Relaxed structures: Pnma Ru4Si3(001) on Fm-3m Cu(111)

3 cells of Ru4Si3(001) on 11 of Cu(111), with [110] along [2-31]; the film is strained by +2.6% and −4.9% in the plane and +1.8% along its normal. The learned potential PET-MAD placed the film on the substrate, for up to three pairs of terminations. DFT then relaxed up to 6 Å on each side of the interface, with the rest of the substrate held and the rest of the film rigid, and the same atoms of each slab alone.

The interface (66 Cu, 48 Ru and 36 Si atoms), relaxed in r2SCAN+rVV10:
150
Lattice="-1.262 6.5574 0 -8.8338 -2.1858 0 0 0 43.2" pbc="T T F"
Cu -7.571 -1.462 7.559
Cu -8.833 0.724 7.559
Cu -6.309 0.724 7.559
Cu -3.785 0.724 7.559
Cu -1.261 0.724 7.559
Cu -7.571 2.909 7.559
Cu -5.047 2.909 7.559
Cu -2.523 2.909 7.559
Cu -6.309 5.095 7.559
Cu -3.785 5.095 7.559
Cu -1.261 5.095 7.559
Cu -8.834 -0.734 9.586
Cu -6.31 -0.734 9.586
Cu -3.786 -0.734 9.586
Cu -7.572 1.452 9.586
Cu -5.048 1.452 9.586
Cu -2.524 1.452 9.586
Cu -8.834 3.638 9.586
Cu -6.31 3.638 9.586
Cu -3.786 3.638 9.586
Cu -1.262 3.638 9.586
Cu -2.524 5.824 9.586
Cu -8.829 -2.184 11.619
Cu -7.567 0.002 11.619
Cu -5.043 0.002 11.619
Cu -2.519 0.002 11.619
Cu -8.829 2.188 11.619
Cu -6.305 2.188 11.619
Cu -3.781 2.188 11.619
Cu -1.257 2.188 11.619
Cu -7.567 4.374 11.619
Cu -5.043 4.374 11.619
Cu -2.519 4.374 11.619
Cu -7.578 -1.449 13.68
Cu -8.846 0.729 13.699
Cu -6.305 0.718 13.658
Cu -3.785 0.735 13.67
Cu -1.257 0.732 13.689
Cu -7.576 2.909 13.669
Cu -5.047 2.911 13.656
Cu -2.527 2.922 13.669
Cu -6.309 5.088 13.674
Cu -3.791 5.12 13.655
Cu -1.277 5.091 13.669
Cu -6.284 -0.758 15.721
Cu -3.802 -0.702 15.71
Cu -7.535 1.41 15.704
Cu -5.062 1.451 15.717
Cu -2.519 1.494 15.711
Cu -8.867 3.619 15.673
Cu -6.292 3.586 15.715
Cu -3.808 3.712 15.681
Cu -2.535 5.824 15.747
Cu -8.859 -0.734 15.792
Cu -1.318 3.619 15.77
Cu -8.786 2.078 17.62
Cu -3.835 2.329 17.622
Cu -7.594 4.231 17.646
Cu -2.585 0.114 17.692
Cu -7.486 -0.19 17.784
Cu -10.056 4.307 17.834
Cu -5.106 4.5 17.774
Cu -5.028 0.113 17.884
Cu -2.584 4.399 17.949
Cu -6.335 2.146 17.955
Cu -1.19 2.197 18.132
Si -7.867 1.029 19.648
Si -1.476 -0.128 19.692
Si -5.273 3.343 19.749
Ru -5.775 -1.381 19.838
Ru -3.162 1.621 19.87
Ru -9.638 2.6 19.866
Ru -8.474 -1.11 20.449
Ru -5.758 1.266 20.625
Ru -3.383 4.394 20.63
Si -4.059 -0.322 21.147
Si -1.629 2.822 21.223
Si -8.155 3.69 21.333
Ru -1.966 0.429 22.005
Ru -8.275 1.264 21.961
Ru -5.832 3.976 21.977
Ru -6.436 -0.702 22.433
Ru -3.876 2.231 22.444
Ru -1.401 5.151 22.497
Si -8.63 -1.198 23.028
Si -6.075 1.655 23.084
Si -3.62 4.586 23.083
Ru -4.01 -0.334 23.681
Ru -1.448 2.596 23.703
Ru -7.772 3.313 23.751
Ru -1.379 -0.152 24.686
Ru -7.665 0.56 24.672
Ru -5.144 3.47 24.68
Si -5.872 -1.207 24.778
Si -3.329 1.683 24.759
Si -9.653 2.436 24.796
Si -0.679 1.835 25.945
Si -6.989 2.563 25.945
Si -4.465 5.478 25.945
Ru -5.217 0.848 26.073
Ru -2.693 3.762 26.073
Ru -9.003 4.491 26.073
Ru -2.615 1.016 27.038
Ru -8.925 1.745 27.038
Ru -6.401 4.659 27.038
Si -7.153 0.03 27.168
Si -4.629 2.945 27.168
Si -2.105 5.859 27.168
Si -4.511 0.187 28.349
Si -1.987 3.102 28.349
Si -8.297 3.83 28.349
Ru -9.019 -0.852 28.445
Ru -6.495 2.062 28.445
Ru -3.971 4.976 28.445
Ru -6.399 -0.694 29.388
Ru -3.875 2.221 29.388
Ru -1.351 5.135 29.388
Si -1.812 0.247 29.923
Si -8.122 0.975 29.923
Si -5.598 3.89 29.923
Ru -3.973 -0.363 30.683
Ru -1.449 2.551 30.683
Ru -7.758 3.28 30.683
Ru -8.381 -1.452 31.133
Ru -5.857 1.463 31.133
Ru -3.333 4.377 31.133
Si -6.238 -0.83 31.938
Si -3.714 2.085 31.938
Si -1.19 4.999 31.938
Ru -1.976 0.4 32.394
Ru -8.286 1.128 32.394
Ru -5.762 4.043 32.394
Ru -4.573 0.226 33.32
Ru -2.049 3.14 33.32
Ru -8.359 3.869 33.32
Si -8.947 -0.89 33.462
Si -6.423 2.025 33.462
Si -3.899 4.939 33.462
Ru -7.024 -0.079 34.672
Si -2.713 1.118 34.681
Si -9.022 1.846 34.681
Ru -4.5 2.836 34.672
Si -6.498 4.761 34.681
Ru -1.976 5.75 34.672
Si -5.059 0.751 35.742
Ru -0.784 1.953 35.691
Ru -7.094 2.682 35.691
Si -2.536 3.666 35.742
Si -8.845 4.394 35.742
Ru -4.57 5.596 35.691

The strained slab of Pnma Ru4Si3(001) alone (48 Ru and 36 Si atoms), relaxed in r2SCAN+rVV10:
84
Lattice="-1.262 6.5574 0 -8.8338 -2.1858 0 0 0 30.24" pbc="T T F"
Si -1.557 -0.089 7.087
Si -7.869 0.633 7.087
Si -5.346 3.547 7.086
Ru -5.803 -1.244 7.238
Ru -3.281 1.673 7.238
Ru -9.592 2.396 7.237
Ru -8.464 -1.392 8.035
Ru -5.945 1.525 8.035
Ru -3.427 4.446 8.033
Si -4.241 -0.105 8.593
Si -1.725 2.814 8.595
Si -8.028 3.534 8.591
Ru -2.056 0.463 9.385
Ru -8.369 1.187 9.384
Ru -5.845 4.103 9.385
Ru -6.474 -0.647 9.833
Ru -3.951 2.267 9.833
Ru -1.428 5.179 9.832
Si -8.667 -1.216 10.483
Si -6.146 1.7 10.482
Si -3.621 4.614 10.482
Ru -4.04 -0.305 11.09
Ru -1.516 2.609 11.091
Ru -7.828 3.338 11.09
Ru -1.413 -0.147 12.058
Ru -7.723 0.582 12.058
Ru -5.2 3.496 12.059
Si -5.917 -1.193 12.153
Si -3.394 1.722 12.154
Si -9.704 2.45 12.154
Si -0.734 1.862 13.324
Si -7.044 2.591 13.324
Si -4.52 5.505 13.324
Ru -5.272 0.875 13.452
Ru -2.748 3.789 13.452
Ru -9.058 4.518 13.452
Ru -2.671 1.044 14.418
Ru -8.98 1.772 14.418
Ru -6.457 4.687 14.418
Si -7.209 0.058 14.547
Si -4.685 2.972 14.547
Si -2.161 5.886 14.547
Si -4.567 0.215 15.728
Si -2.043 3.129 15.728
Si -8.352 3.858 15.728
Ru -9.075 -0.825 15.825
Ru -6.551 2.089 15.825
Ru -4.027 5.004 15.825
Ru -6.455 -0.666 16.768
Ru -3.931 2.248 16.768
Ru -1.407 5.163 16.768
Si -1.868 0.274 17.302
Si -8.178 1.003 17.302
Si -5.654 3.917 17.302
Ru -4.028 -0.336 18.063
Ru -1.504 2.579 18.063
Ru -7.814 3.308 18.063
Ru -8.436 -1.424 18.513
Ru -5.912 1.49 18.513
Ru -3.388 4.404 18.513
Si -6.294 -0.802 19.317
Si -3.77 2.112 19.317
Si -1.246 5.027 19.317
Ru -2.032 0.427 19.773
Ru -8.341 1.156 19.773
Ru -5.817 4.07 19.773
Ru -4.629 0.253 20.699
Ru -2.105 3.167 20.699
Ru -8.415 3.896 20.699
Si -9.002 -0.862 20.841
Si -6.478 2.052 20.841
Si -3.954 4.966 20.841
Ru -7.079 -0.051 22.051
Si -2.768 1.145 22.06
Si -9.078 1.874 22.06
Ru -4.555 2.863 22.051
Si -6.554 4.788 22.06
Ru -2.031 5.777 22.051
Si -5.115 0.779 23.122
Ru -0.839 1.98 23.071
Ru -7.149 2.709 23.071
Si -2.591 3.693 23.122
Si -8.901 4.422 23.122
Ru -4.625 5.623 23.071

The interface (66 Cu, 48 Ru and 36 Si atoms), relaxed in r2SCAN+rVV10:
150
Lattice="-1.262 6.5574 0 -8.8338 -2.1858 0 0 0 43.2" pbc="T T F"
Cu -7.571 -1.462 7.504
Cu -8.833 0.724 7.504
Cu -6.309 0.724 7.504
Cu -3.785 0.724 7.504
Cu -1.261 0.724 7.504
Cu -7.571 2.909 7.504
Cu -5.047 2.909 7.504
Cu -2.523 2.909 7.504
Cu -6.309 5.095 7.504
Cu -3.785 5.095 7.504
Cu -1.261 5.095 7.504
Cu -8.834 -0.734 9.531
Cu -6.31 -0.734 9.531
Cu -3.786 -0.734 9.531
Cu -7.572 1.452 9.531
Cu -5.048 1.452 9.531
Cu -2.524 1.452 9.531
Cu -8.834 3.638 9.531
Cu -6.31 3.638 9.531
Cu -3.786 3.638 9.531
Cu -1.262 3.638 9.531
Cu -2.524 5.824 9.531
Cu -8.829 -2.184 11.564
Cu -7.567 0.002 11.564
Cu -5.043 0.002 11.564
Cu -2.519 0.002 11.564
Cu -8.829 2.188 11.564
Cu -6.305 2.188 11.564
Cu -3.781 2.188 11.564
Cu -1.257 2.188 11.564
Cu -7.567 4.374 11.564
Cu -5.043 4.374 11.564
Cu -2.519 4.374 11.564
Cu -7.566 -1.429 13.579
Cu -8.839 0.733 13.601
Cu -6.288 0.731 13.609
Cu -3.792 0.729 13.64
Cu -1.265 0.716 13.62
Cu -7.562 2.93 13.591
Cu -2.532 2.907 13.613
Cu -6.303 5.091 13.63
Cu -3.79 5.099 13.631
Cu -1.266 5.097 13.593
Cu -5.049 2.91 13.656
Cu -8.839 -0.726 15.637
Cu -7.542 1.483 15.575
Cu -1.282 3.612 15.646
Cu -8.834 3.712 15.564
Cu -6.286 -0.715 15.669
Cu -3.808 -0.739 15.692
Cu -2.513 1.426 15.671
Cu -6.332 3.613 15.725
Cu -3.764 3.627 15.689
Cu -2.491 5.77 15.673
Cu -5.077 1.447 15.773
Cu -8.802 2.302 17.448
Cu -2.465 -0.125 17.632
Cu -7.583 0.128 17.57
Cu -8.783 -2.135 17.728
Cu -3.726 2.115 17.703
Cu -5.008 4.316 17.66
Cu -7.633 4.444 17.729
Cu -1.21 2.189 17.779
Cu -2.438 4.279 17.94
Cu -5.003 0.014 17.97
Cu -6.359 2.232 18.246
Si -6.966 -0.074 19.729
Ru -8.769 1.631 19.747
Si -4.501 3.009 19.715
Si -2.092 5.861 19.712
Ru -2.507 1.053 19.809
Ru -6.263 4.674 19.837
Ru -8.868 4.403 20.638
Ru -5.069 0.882 20.691
Ru -2.52 3.773 20.714
Si -0.551 1.8 20.832
Si -6.887 2.553 20.815
Si -4.339 5.498 20.858
Si -5.751 -1.217 22.069
Ru -1.191 -0.188 22.148
Ru -7.507 0.511 22.131
Si -3.214 1.705 22.083
Si -9.508 2.402 22.054
Ru -4.982 3.448 22.15
Ru -3.831 -0.355 23.074
Ru -1.301 2.554 23.078
Ru -7.612 3.275 23.058
Si -5.918 1.64 23.624
Si -3.394 4.554 23.626
Si -8.45 -1.265 23.656
Ru -6.267 -0.69 24.37
Ru -3.745 2.227 24.379
Ru -1.219 5.139 24.364
Ru -1.847 0.406 24.838
Ru -8.157 1.134 24.838
Ru -5.633 4.049 24.838
Si -4.009 -0.203 25.595
Si -1.485 2.712 25.595
Si -7.795 3.44 25.595
Ru -8.253 -1.446 26.135
Ru -5.729 1.469 26.135
Ru -3.205 4.383 26.135
Ru -5.634 -1.288 27.074
Ru -3.11 1.627 27.074
Ru -9.42 2.355 27.074
Si -1.309 -0.14 27.175
Si -7.619 0.589 27.175
Si -5.095 3.503 27.175
Si -4.976 0.745 28.355
Si -2.452 3.66 28.355
Si -8.762 4.388 28.355
Ru -0.68 1.944 28.483
Ru -6.99 2.673 28.483
Ru -4.466 5.587 28.483
Ru -6.912 -0.073 29.448
Ru -4.388 2.842 29.448
Ru -1.865 5.756 29.448
Si -2.617 1.127 29.578
Si -8.927 1.856 29.578
Si -6.403 4.77 29.578
Si -8.808 -0.902 30.759
Si -6.284 2.012 30.759
Si -3.76 4.927 30.759
Ru -4.483 0.244 30.855
Ru -1.959 3.159 30.855
Ru -8.268 3.887 30.855
Ru -1.86 0.402 31.801
Ru -8.17 1.131 31.801
Ru -5.646 4.045 31.801
Si -6.092 -0.856 32.374
Si -3.568 2.058 32.374
Si -1.044 4.972 32.374
Ru -8.275 -1.44 33.068
Ru -5.751 1.474 33.068
Ru -3.227 4.389 33.068
Ru -3.858 -0.352 33.487
Ru -1.334 2.562 33.487
Ru -7.644 3.291 33.487
Si -1.695 0.229 34.335
Si -8.005 0.957 34.335
Si -5.481 3.872 34.335
Ru -6.273 -0.709 34.844
Ru -3.749 2.206 34.844
Ru -1.225 5.12 34.844
Ru -8.943 -0.836 35.654
Ru -6.419 2.078 35.654
Ru -3.895 4.993 35.654
Si -4.347 0.179 35.798
Si -1.823 3.093 35.798
Si -8.133 3.822 35.798

The strained slab of Pnma Ru4Si3(001) alone (48 Ru and 36 Si atoms), relaxed in r2SCAN+rVV10:
84
Lattice="-1.262 6.5574 0 -8.8338 -2.1858 0 0 0 30.24" pbc="T T F"
Si -7.023 -0.01 7.056
Ru -2.468 1.007 7.126
Ru -8.778 1.736 7.126
Si -4.499 2.905 7.056
Ru -6.254 4.65 7.126
Si -1.975 5.819 7.056
Ru -5.039 0.813 8.058
Ru -2.515 3.727 8.058
Ru -8.825 4.456 8.058
Si -0.541 1.833 8.155
Si -6.851 2.562 8.155
Si -4.327 5.476 8.155
Si -5.689 -1.255 9.377
Si -3.165 1.659 9.377
Si -9.475 2.388 9.377
Ru -1.188 -0.191 9.472
Ru -7.498 0.537 9.472
Ru -4.974 3.452 9.472
Ru -3.819 -0.358 10.416
Ru -1.295 2.557 10.416
Ru -7.605 3.285 10.416
Si -8.423 -1.277 10.958
Si -5.899 1.637 10.958
Si -3.375 4.552 10.958
Ru -6.251 -0.691 11.699
Ru -3.727 2.223 11.699
Ru -1.203 5.138 11.699
Ru -1.832 0.405 12.17
Ru -8.142 1.134 12.17
Ru -5.618 4.048 12.17
Si -3.994 -0.203 12.927
Si -1.47 2.711 12.927
Si -7.78 3.44 12.927
Ru -8.238 -1.446 13.467
Ru -5.714 1.468 13.467
Ru -3.19 4.383 13.467
Ru -5.619 -1.288 14.406
Ru -3.095 1.626 14.406
Ru -9.405 2.355 14.406
Si -1.294 -0.14 14.507
Si -7.604 0.589 14.507
Si -5.08 3.503 14.507
Si -4.961 0.745 15.687
Si -2.437 3.659 15.687
Si -8.747 4.388 15.687
Ru -0.665 1.944 15.815
Ru -6.975 2.673 15.815
Ru -4.451 5.587 15.815
Ru -6.897 -0.073 16.78
Ru -4.373 2.841 16.78
Ru -1.85 5.756 16.78
Si -2.602 1.127 16.91
Si -8.912 1.855 16.91
Si -6.388 4.77 16.91
Si -8.793 -0.902 18.091
Si -6.269 2.012 18.091
Si -3.746 4.926 18.091
Ru -4.468 0.244 18.187
Ru -1.944 3.158 18.187
Ru -8.254 3.887 18.187
Ru -1.845 0.402 19.133
Ru -8.155 1.131 19.133
Ru -5.631 4.045 19.133
Si -6.077 -0.857 19.706
Si -3.553 2.058 19.706
Si -1.029 4.972 19.706
Ru -8.26 -1.44 20.399
Ru -5.736 1.474 20.399
Ru -3.212 4.388 20.399
Ru -3.843 -0.353 20.819
Ru -1.319 2.562 20.819
Ru -7.628 3.29 20.819
Si -1.68 0.228 21.667
Si -7.99 0.957 21.667
Si -5.466 3.871 21.667
Ru -6.258 -0.709 22.176
Ru -3.734 2.205 22.176
Ru -1.21 5.12 22.176
Ru -8.928 -0.836 22.986
Ru -6.404 2.078 22.986
Ru -3.88 4.992 22.986
Si -4.332 0.178 23.13
Si -1.808 3.093 23.13
Si -8.117 3.821 23.13

The interface (66 Cu, 48 Ru and 36 Si atoms), relaxed in r2SCAN+rVV10:
150
Lattice="-1.262 6.5574 0 -8.8338 -2.1858 0 0 0 43.2" pbc="T T F"
Cu -7.571 -1.462 7.558
Cu -8.833 0.724 7.558
Cu -6.309 0.724 7.558
Cu -3.785 0.724 7.558
Cu -1.261 0.724 7.558
Cu -7.571 2.909 7.558
Cu -5.047 2.909 7.558
Cu -2.523 2.909 7.558
Cu -6.309 5.095 7.558
Cu -3.785 5.095 7.558
Cu -1.261 5.095 7.558
Cu -8.834 -0.734 9.586
Cu -6.31 -0.734 9.586
Cu -3.786 -0.734 9.586
Cu -7.572 1.452 9.586
Cu -5.048 1.452 9.586
Cu -2.524 1.452 9.586
Cu -8.834 3.638 9.586
Cu -6.31 3.638 9.586
Cu -3.786 3.638 9.586
Cu -1.262 3.638 9.586
Cu -2.524 5.824 9.586
Cu -8.829 -2.184 11.618
Cu -7.567 0.002 11.618
Cu -5.043 0.002 11.618
Cu -2.519 0.002 11.618
Cu -8.829 2.188 11.618
Cu -6.305 2.188 11.618
Cu -3.781 2.188 11.618
Cu -1.257 2.188 11.618
Cu -7.567 4.374 11.618
Cu -5.043 4.374 11.618
Cu -2.519 4.374 11.618
Cu -7.578 -1.462 13.648
Cu -6.301 0.76 13.627
Cu -6.298 5.117 13.643
Cu -8.832 0.716 13.679
Cu -3.776 0.723 13.683
Cu -1.264 0.73 13.686
Cu -7.578 2.917 13.659
Cu -5.026 2.92 13.654
Cu -2.528 2.913 13.694
Cu -3.781 5.097 13.7
Cu -1.27 5.09 13.669
Cu -6.312 -0.655 15.603
Cu -6.278 3.667 15.624
Cu -8.802 -0.791 15.739
Cu -7.565 1.455 15.704
Cu -5.026 1.486 15.709
Cu -8.861 3.606 15.698
Cu -1.248 3.604 15.728
Cu -2.499 5.822 15.743
Cu -3.793 -0.758 15.758
Cu -2.541 1.446 15.755
Cu -3.817 3.639 15.807
Cu -7.547 4.49 17.47
Cu -2.479 -0.064 17.73
Cu -5.1 0.077 17.703
Cu -1.201 2.046 17.715
Cu -6.312 2.325 17.652
Cu -2.476 4.321 17.723
Cu -7.533 0.028 17.802
Cu -8.77 2.182 17.815
Cu -3.758 2.223 17.98
Cu -10.005 4.267 18.101
Cu -5.112 4.442 18.354
Si -8.376 -0.676 19.835
Si -5.695 2.083 19.815
Ru -1.31 3.336 19.831
Ru -7.557 3.874 19.771
Si -3.195 5.184 19.787
Ru -3.803 0.359 19.851
Si -1.963 1.268 20.939
Si -8.277 1.954 20.941
Si -5.721 4.829 20.882
Ru -6.326 0.009 20.994
Ru -3.795 3.051 20.974
Ru -1.242 5.976 21.018
Ru -8.892 -0.092 22.094
Ru -6.322 2.722 22.053
Ru -3.817 5.7 22.064
Si -4.387 0.898 22.165
Si -1.852 3.84 22.18
Si -8.108 4.482 22.167
Si -0.682 -0.008 23.322
Si -6.976 0.701 23.311
Si -4.464 3.63 23.312
Ru -5.02 -1.154 23.408
Ru -2.515 1.78 23.408
Ru -8.805 2.52 23.426
Ru -7.64 -1.303 24.374
Ru -5.108 1.594 24.379
Ru -2.585 4.516 24.379
Si -3.406 -0.051 24.909
Si -0.879 2.857 24.898
Si -7.202 3.605 24.929
Ru -1.242 0.55 25.65
Ru -7.552 1.279 25.65
Ru -5.028 4.193 25.65
Ru -5.657 -0.542 26.106
Ru -3.133 2.373 26.106
Ru -9.443 3.101 26.106
Si -7.819 -1.15 26.862
Si -5.295 1.764 26.862
Si -2.771 4.679 26.862
Ru -3.229 -0.207 27.403
Ru -0.705 2.707 27.403
Ru -7.015 3.436 27.403
Ru -0.61 -0.049 28.342
Ru -6.92 0.679 28.342
Ru -4.396 3.594 28.342
Si -5.119 -1.087 28.442
Si -2.595 1.827 28.442
Si -8.905 2.556 28.442
Si -8.786 -0.202 29.622
Si -6.262 2.712 29.622
Si -3.738 5.627 29.622
Ru -4.49 0.997 29.75
Ru -1.966 3.911 29.75
Ru -8.276 4.64 29.75
Ru -1.888 1.166 30.716
Ru -8.198 1.894 30.716
Ru -5.674 4.809 30.716
Si -6.427 0.18 30.845
Si -3.903 3.094 30.845
Si -1.379 6.008 30.845
Si -3.807 0.347 31.999
Si -1.283 3.262 31.999
Si -7.592 3.99 31.999
Ru -8.294 -0.7 32.112
Ru -5.77 2.214 32.112
Ru -3.246 5.128 32.112
Ru -5.696 -0.533 33.053
Ru -3.172 2.382 33.053
Ru -9.482 3.11 33.053
Si -1.187 0.488 33.415
Si -7.497 1.217 33.415
Si -4.973 4.131 33.415
Ru -3.293 -0.154 34.322
Ru -0.769 2.76 34.322
Ru -7.079 3.489 34.322
Ru -7.712 -1.265 34.803
Ru -5.188 1.65 34.803
Ru -2.664 4.564 34.803
Si -5.367 -0.867 35.497
Si -2.844 2.048 35.497
Si -9.153 2.776 35.497
Ru -1.054 0.374 35.752
Ru -7.364 1.103 35.752
Ru -4.84 4.017 35.752

The strained slab of Pnma Ru4Si3(001) alone (48 Ru and 36 Si atoms), relaxed in r2SCAN+rVV10:
84
Lattice="-1.262 6.5574 0 -8.8338 -2.1858 0 0 0 30.24" pbc="T T F"
Si -8.292 -0.688 7.155
Ru -3.793 0.36 7.161
Si -5.768 2.226 7.155
Ru -1.27 3.274 7.161
Ru -7.579 4.003 7.161
Si -3.244 5.141 7.155
Si -1.905 1.216 8.184
Si -8.215 1.945 8.184
Si -5.691 4.859 8.184
Ru -6.308 0.124 8.317
Ru -3.784 3.039 8.317
Ru -1.26 5.953 8.317
Ru -8.865 -0.112 9.426
Ru -6.341 2.803 9.426
Ru -3.817 5.717 9.426
Si -4.333 0.891 9.455
Si -1.809 3.805 9.455
Si -8.118 4.534 9.455
Si -0.651 -0.005 10.62
Si -6.961 0.724 10.62
Si -4.437 3.638 10.62
Ru -5.019 -1.125 10.742
Ru -2.495 1.789 10.742
Ru -8.805 2.518 10.742
Ru -7.614 -1.304 11.695
Ru -5.09 1.61 11.695
Ru -2.566 4.525 11.695
Si -3.379 -0.05 12.202
Si -0.855 2.865 12.202
Si -7.165 3.593 12.202
Ru -1.22 0.56 12.956
Ru -7.53 1.289 12.956
Ru -5.006 4.203 12.956
Ru -5.636 -0.532 13.412
Ru -3.112 2.383 13.412
Ru -9.422 3.111 13.412
Si -7.798 -1.14 14.168
Si -5.274 1.774 14.168
Si -2.75 4.689 14.168
Ru -3.208 -0.197 14.709
Ru -0.684 2.717 14.709
Ru -6.994 3.446 14.709
Ru -0.588 -0.039 15.648
Ru -6.898 0.689 15.648
Ru -4.374 3.604 15.648
Si -5.097 -1.077 15.749
Si -2.573 1.837 15.749
Si -8.883 2.566 15.749
Si -8.764 -0.192 16.929
Si -6.24 2.722 16.929
Si -3.717 5.637 16.929
Ru -4.469 1.007 17.057
Ru -1.945 3.921 17.057
Ru -8.255 4.65 17.057
Ru -1.867 1.176 18.022
Ru -8.177 1.904 18.022
Ru -5.653 4.819 18.022
Si -6.405 0.189 18.151
Si -3.881 3.104 18.151
Si -1.357 6.018 18.151
Si -3.785 0.357 19.305
Si -1.261 3.272 19.305
Si -7.571 4 19.305
Ru -8.273 -0.69 19.419
Ru -5.749 2.224 19.419
Ru -3.225 5.138 19.419
Ru -5.675 -0.523 20.36
Ru -3.151 2.392 20.36
Ru -9.46 3.12 20.36
Si -1.166 0.498 20.721
Si -7.476 1.227 20.721
Si -4.952 4.141 20.721
Ru -3.272 -0.144 21.628
Ru -0.748 2.77 21.628
Ru -7.058 3.499 21.628
Ru -7.691 -1.255 22.109
Ru -5.167 1.66 22.109
Ru -2.643 4.574 22.109
Si -5.346 -0.857 22.803
Si -2.822 2.058 22.803
Si -9.132 2.786 22.803
Ru -1.033 0.384 23.058
Ru -7.343 1.113 23.058
Ru -4.819 4.027 23.058
